Relaxed point defects in Ir2InGa (P4/mmm)

Each is one defect in a periodic cell, named by the atoms that it adds and removes. Nearby atoms may have rearranged, and its site needn't be the most stable one. Unless it was free, the lattice is the bulk crystal's, which may come from another functional.

One interstitial H atom (Ga8HIn8Ir16), relaxed in r2SCAN with the lattice free:
33
Lattice="-5.9748 -5.9602 0 0 -5.9602 6.9418 0 23.8409 -13.8835" pbc="T T T"
Ir -5.973 14.886 -12.012
Ir -2.999 17.868 -11.974
Ga -4.464 16.359 -10.463
Ga -1.493 19.367 -10.437
Ir -5.973 11.918 -8.914
Ir -2.967 14.893 -8.887
In -4.478 10.429 -6.972
In -4.501 13.407 -6.984
In -1.492 16.389 -6.972
In -4.399 7.447 -6.887
In -1.572 13.407 -6.887
Ir -5.973 2.974 -5.051
Ir -5.973 5.968 -5.07
Ir -2.971 5.948 -5.032
Ir -2.971 8.945 -5.032
Ga -4.464 4.495 -3.521
Ga -4.477 7.447 -3.495
Ga -1.504 7.447 -3.525
Ga -1.507 10.455 -3.521
Ir -5.973 -0.093 -2.014
Ir -5.973 3.066 -2.014
Ir -3.003 2.972 -1.946
Ir -2.967 5.961 -1.946
H -5.973 1.486 -1.411
In -4.478 -1.496 -0.03
In -1.47 1.486 -0.042
In -1.492 4.464 -0.03
Ir -5.973 -5.962 1.891
Ir -2.999 -2.975 1.91
Ga -4.466 -4.474 3.416
Ga -1.507 -1.522 3.421
Ir -5.973 -8.945 4.97
Ir -3.003 -5.96 4.996
